Relaxed structures: NbB2 on GaAs(001)

The contact is strained to fit the semiconductor's face, in one or more orientations, and the learned potential PET-MAD chose the terminations. DFT then relaxed each cell, with the semiconductor's middle held.

A periodic cell with two interfaces (As45B72Ga42Nb45), relaxed in r2SCAN:
204
Lattice="4.0097 4.0097 0 -12.0291 8.0194 0 -4.8579 4.8449 39.2809" pbc="T T T"
As 0 2.005 0
As -8.019 6.015 0
As -4.01 6.015 0
As 0 6.015 0
As -8.019 10.024 0
Ga -2.005 2.005 1.418
Ga -6.015 6.015 1.418
Ga -2.005 6.015 1.418
Ga -10.024 10.024 1.418
Ga -6.015 10.024 1.418
As -2.005 4.01 2.835
As 2.005 4.01 2.835
As -10.024 8.019 2.835
As -6.015 8.019 2.835
As -2.005 8.019 2.835
Ga -4.01 4.01 4.253
Ga 0 4.01 4.253
Ga -8.019 8.019 4.253
Ga -4.01 8.019 4.253
Ga -8.019 12.029 4.253
As -8.052 10.023 5.612
As -0.04 2.012 5.693
As -7.977 5.991 5.678
As -3.973 6.013 5.713
As -0.025 6.023 5.707
Ga -6.045 10.044 6.965
Ga -10.028 9.962 7.053
Ga -2.051 2.037 7.162
Ga -5.967 5.97 7.153
Ga -1.989 6.011 7.213
As -6.182 8.082 8.376
As -9.967 11.966 8.419
As -10.027 7.942 8.474
As -2.09 4.062 8.707
As -1.898 7.986 8.697
Ga -4.141 8.228 9.576
Ga 0.071 3.87 9.798
Ga -8.068 7.989 9.949
Ga -8.016 11.922 9.885
Ga -2.595 4.618 11.162
Ga -1.327 7.626 11.183
As -7.79 5.953 11.318
As -11.872 9.922 11.307
As -8.399 9.947 11.328
As 0.9 5.522 11.381
As -4.477 6.682 11.377
Nb -0.433 4.16 13.215
Nb -5.824 5.529 13.217
Nb -3.606 3.249 13.268
Nb -2.702 6.371 13.275
Nb -8.046 7.755 13.277
Nb -4.88 8.604 13.292
Nb -10.222 9.958 13.29
Nb -9.384 13.149 13.285
Nb -7.116 10.866 13.351
B -6.245 7.284 14.736
B -3.129 8.179 14.748
B -6.69 9.062 14.747
B -10.698 11.746 14.75
B -1.787 2.837 14.759
B -2.263 4.581 14.765
B -4.014 5.064 14.76
B 0.842 5.478 14.794
B -7.591 5.947 14.772
B -0.894 5.946 14.76
B -4.484 6.803 14.79
B -1.378 7.709 14.758
B -9.798 8.196 14.788
B -11.573 8.652 14.769
B -8.434 9.548 14.797
B -12.05 10.414 14.783
B -5.329 10.436 14.767
B -8.919 11.315 14.75
Nb -3.592 3.263 16.435
Nb -0.471 4.15 16.428
Nb -5.817 5.491 16.416
Nb -2.689 6.386 16.438
Nb -8.008 7.748 16.417
Nb -4.911 8.623 16.405
Nb -10.241 9.974 16.432
Nb -7.122 10.864 16.438
Nb -9.376 13.07 16.435
B -1.783 2.835 18.036
B -2.254 4.6 18.033
B -4.016 5.063 18.026
B 0.866 5.49 18.042
B -7.602 5.938 18.026
B -0.896 5.953 18.032
B -4.483 6.825 18.039
B -6.231 7.3 18.023
B -1.366 7.719 18.023
B -9.817 8.169 18.031
B -3.123 8.186 18.029
B -11.575 8.638 18.031
B -6.702 9.06 18.018
B -8.452 9.529 18.034
B -12.051 10.394 18.028
B -5.337 10.421 18.028
B -8.927 11.286 18.03
B -10.691 11.754 18.031
Nb -2.689 6.392 19.65
Nb -3.58 3.276 19.659
Nb -5.814 5.498 19.656
Nb -8.026 7.731 19.656
Nb -4.91 8.625 19.658
Nb -10.252 9.959 19.661
Nb -7.138 10.858 19.657
Nb -12.488 12.183 19.661
Nb -9.367 13.063 19.663
B -2.252 4.597 21.285
B -4.015 5.064 21.281
B -7.597 5.94 21.283
B -0.896 5.951 21.282
B -4.479 6.83 21.29
B -6.232 7.302 21.283
B -1.367 7.715 21.278
B -9.82 8.169 21.303
B -3.12 8.184 21.285
B -11.579 8.641 21.297
B -6.703 9.062 21.284
B -8.457 9.533 21.291
B -12.054 10.389 21.278
B -5.342 10.425 21.281
B -13.813 10.856 21.288
B -8.934 11.28 21.296
B -10.692 11.746 21.285
B -11.163 13.505 21.292
Nb -5.817 5.493 22.881
Nb -2.702 6.377 22.887
Nb 0.422 7.27 22.88
Nb -8.018 7.748 22.879
Nb -4.897 8.638 22.885
Nb -10.258 9.959 22.907
Nb -7.124 10.869 22.899
Nb -12.493 12.181 22.877
Nb -9.378 13.064 22.899
B -4.462 6.824 24.535
B -6.221 7.305 24.548
B -1.376 7.694 24.521
B -6.681 9.079 24.53
B -12.078 10.386 24.522
B -5.325 10.443 24.514
B -8.924 11.289 24.543
B -2.273 4.588 24.553
B -4.019 5.058 24.561
B -0.904 5.956 24.554
B -9.821 8.181 24.576
B -3.128 8.175 24.564
B -8.449 9.54 24.551
B -3.559 9.96 24.558
B -13.816 10.856 24.552
B -10.701 11.739 24.564
B -7.584 12.633 24.583
B -11.173 13.491 24.557
Nb -5.747 5.483 26.03
Nb 0.407 7.247 26.049
Nb -8.018 7.749 25.963
Nb -4.914 8.655 26.023
Nb -10.281 9.995 26.029
Nb -7.114 10.826 26.047
Nb -12.509 12.169 26.035
Nb -2.697 6.414 26.103
Nb -9.344 13.056 26.093
As -1.331 7.747 27.93
As -12.218 10.407 27.94
As -4.943 7.006 28.003
As -4.929 10.472 27.982
As -8.922 11.101 27.99
Ga -14.271 12.268 28.147
Ga -11.239 13.542 28.126
Ga -6.961 6.856 29.412
Ga -6.888 10.81 29.352
Ga -2.98 6.918 29.51
Ga -10.657 10.726 29.727
As -14.825 12.777 30.595
As -10.898 12.969 30.604
As -6.938 8.852 30.821
As -10.804 8.685 30.921
As -2.911 8.915 30.877
Ga -4.822 4.8 32.129
Ga -12.876 12.88 32.082
Ga -8.906 12.913 32.139
Ga -4.918 8.851 32.236
Ga -8.844 8.822 32.328
As -4.849 6.81 33.592
As -12.877 10.896 33.575
As -8.889 10.902 33.608
As -12.868 14.846 33.58
As -4.858 10.825 33.675
Ga -6.863 6.85 35.028
Ga -2.853 6.85 35.028
Ga -10.872 10.86 35.028
Ga -6.863 10.86 35.028
Ga -10.872 14.869 35.028
As -10.872 8.855 36.446
As -6.863 8.855 36.446
As -2.853 8.855 36.446
As -14.882 12.864 36.446
As -10.872 12.864 36.446
Ga -4.858 4.845 37.863
Ga -8.868 8.855 37.863
Ga -4.858 8.855 37.863
Ga -12.877 12.864 37.863
Ga -8.868 12.864 37.863

A periodic cell with two interfaces (As47B79Ga40Nb48), relaxed in r2SCAN:
214
Lattice="4.0097 8.0194 0 -8.0194 4.0097 0 0.494 -2.5093 39.8679" pbc="T T T"
As -4.01 2.005 0
As 0 2.005 0
As -4.01 6.015 0
As 0 6.015 0
As -4.01 10.024 0
Ga -2.005 2.005 1.418
Ga -6.015 6.015 1.418
Ga -2.005 6.015 1.418
Ga 2.005 6.015 1.418
Ga -2.005 10.024 1.418
As -6.015 4.01 2.835
As -2.005 4.01 2.835
As 2.005 4.01 2.835
As -2.005 8.019 2.835
As 2.005 8.019 2.835
Ga 0 0 4.253
Ga -4.01 4.01 4.253
Ga 0 4.01 4.253
Ga -4.01 8.019 4.253
Ga 0 8.019 4.253
As -3.974 2.035 5.666
As 0.013 2.027 5.666
As -4.024 5.994 5.666
As -0.038 5.985 5.667
As -4.011 10.024 5.657
Ga 1.981 5.908 7.041
Ga -1.984 10.133 7.041
Ga -1.97 2.13 7.105
Ga -2.041 5.895 7.106
Ga -6.015 6.017 7.097
As -2.018 8.037 8.27
As 2.015 8.006 8.267
As 1.914 3.948 8.586
As -5.928 4.075 8.584
As -2.007 4.013 8.743
Ga 0 8.024 9.587
Ga -0.06 -0.102 9.732
Ga -3.954 8.129 9.736
Ga 0 3.95 10.331
Ga -4.02 4.076 10.325
As -4.496 1.793 11.078
As 0.489 6.236 11.075
As -4.009 10.029 11.447
As -1.142 1.147 11.643
As -2.859 6.878 11.641
As -6.012 6.02 11.684
Nb 2.028 6.969 13.143
Nb -2.027 9.08 13.142
Nb -3.027 2.017 13.223
Nb -0.035 3.002 13.172
Nb -7.072 4.017 13.17
Nb -3.975 5.03 13.175
Nb -0.978 6.018 13.224
Nb -4.954 8.028 13.174
B -5.029 3.043 13.998
B -2.004 4.016 13.984
B 1.021 4.99 14
B -6.015 6.021 13.997
B 0.002 8.027 14.005
B -1.015 0.992 14.068
B -2.992 7.041 14.066
B -4.008 10.032 14.101
B -2.505 0.504 14.909
B 0.502 1.514 14.9
B -6.52 2.524 14.921
B -3.515 3.525 14.919
B -0.493 4.507 14.919
B 2.512 5.506 14.923
B -4.512 6.518 14.902
B -1.502 7.531 14.909
Nb -4.522 1.517 15.832
Nb 1.512 3.502 15.841
Nb -5.522 4.529 15.842
Nb 0.51 6.518 15.837
Nb -0.496 -0.488 15.873
Nb -1.495 2.517 15.864
Nb -2.509 5.519 15.859
Nb -3.517 8.521 15.874
B -3.51 3.517 16.748
B -0.499 4.517 16.749
B -4.511 6.519 16.747
B -2.511 0.506 16.75
B 0.502 1.514 16.751
B -6.511 2.514 16.754
B 2.5 5.519 16.755
B -1.496 7.525 16.753
B -1.006 1.014 17.664
B -5.013 3.019 17.653
B -2.004 4.019 17.665
B 1.002 5.014 17.658
B -6.014 6.022 17.667
B -3.007 7.018 17.664
B 0.001 8.027 17.652
B -4.008 10.032 17.666
Nb -3.005 2.016 18.576
Nb -0.007 3.013 18.567
Nb -7.025 4.014 18.563
Nb -4.005 5.019 18.569
Nb -0.999 6.019 18.578
Nb 2.007 7.024 18.58
Nb -5.01 8.026 18.564
Nb -2.008 9.025 18.58
B -1.002 1.003 19.472
B -5.006 3.017 19.468
B -2.003 4.016 19.469
B 0.999 5.016 19.476
B -6.013 6.019 19.476
B -3.009 7.027 19.472
B 0 8.031 19.47
B -4.014 10.03 19.473
B -2.51 0.51 20.394
B 0.502 1.506 20.4
B -6.52 2.516 20.404
B -3.508 3.519 20.387
B -0.499 4.514 20.396
B 2.504 5.515 20.394
B -4.508 6.521 20.397
B -1.502 7.529 20.398
Nb -0.502 -0.5 21.282
Nb -4.513 1.517 21.28
Nb -1.497 2.506 21.294
Nb 1.504 3.511 21.297
Nb -5.509 4.517 21.279
Nb -2.504 5.53 21.291
Nb 0.493 6.52 21.296
Nb -3.513 8.533 21.284
B -2.504 0.509 22.201
B 0.507 1.486 22.221
B -6.519 2.515 22.211
B -3.502 3.517 22.196
B -0.501 4.514 22.208
B 2.501 5.519 22.202
B -4.514 6.522 22.203
B -1.515 7.552 22.224
B -0.995 1.001 23.121
B 2.001 1.995 23.122
B -5.018 3.012 23.127
B -1.996 4.022 23.104
B 1.004 5.018 23.109
B 3.999 6.018 23.127
B -3.019 7.03 23.119
B -0.001 8.042 23.118
Nb 1.001 -0.007 24.028
Nb -2.995 2.018 23.991
Nb 0.007 2.999 24.008
Nb 3 4.005 24.006
Nb -4.013 5.013 23.991
Nb -1.008 6.031 24.017
Nb 2.001 7.033 24.002
Nb -2.013 9.034 24.018
B -4.988 3.035 24.934
B -1.984 4.015 24.926
B 0.995 5.003 24.931
B 3.965 6.014 24.925
B -0.996 1.013 24.967
B 2.002 1.99 24.966
B -3.016 7.015 24.957
B -0.001 8.056 24.951
B -3.481 3.527 25.752
B -0.506 4.533 25.791
B -1.522 7.577 25.849
B -2.481 0.521 25.861
B 0.519 1.462 25.869
B 2.473 5.512 25.853
B -4.534 6.504 25.867
Nb -3.572 8.51 26.643
Nb -0.533 -0.558 26.67
Nb -4.423 1.547 26.715
Nb -1.498 2.567 26.692
Nb 1.5 3.529 26.69
Nb -5.465 4.457 26.667
Nb -2.557 5.502 26.722
Nb 0.507 6.566 26.653
As 0.504 1.465 28.146
As -6.611 2.37 28.123
As -0.357 4.663 28.23
As -3.488 3.517 28.418
As -3.268 7.03 28.789
As 0.261 8.045 28.796
Ga -1.454 -0.521 29.51
Ga 2.446 3.517 29.505
Ga -5.448 3.394 30.077
Ga -1.615 3.564 30.132
Ga -1.505 7.518 30.306
As 2.499 5.505 31.123
As -5.589 5.569 31.226
As -1.449 1.405 31.26
As -5.508 1.516 31.608
As -1.522 5.493 31.604
Ga 0.502 1.494 32.745
Ga -3.404 1.479 32.821
Ga -3.642 5.524 32.803
Ga 0.622 5.471 32.766
Ga -3.644 9.551 32.765
As 0.472 -0.489 34.197
As -3.515 3.506 34.206
As 0.517 3.481 34.195
As -3.55 7.54 34.194
As 0.525 7.479 34.199
Ga -1.511 -0.504 35.615
Ga -5.521 3.505 35.615
Ga -1.511 3.505 35.615
Ga 2.499 3.505 35.615
Ga -1.511 7.515 35.615
As -5.521 1.5 37.033
As -1.511 1.5 37.033
As -5.52 5.51 37.033
As -1.511 5.51 37.033
As 2.499 5.51 37.033
Ga -3.516 1.5 38.45
Ga 0.494 1.5 38.45
Ga -3.516 5.51 38.45
Ga 0.494 5.51 38.45
Ga -3.516 9.52 38.45
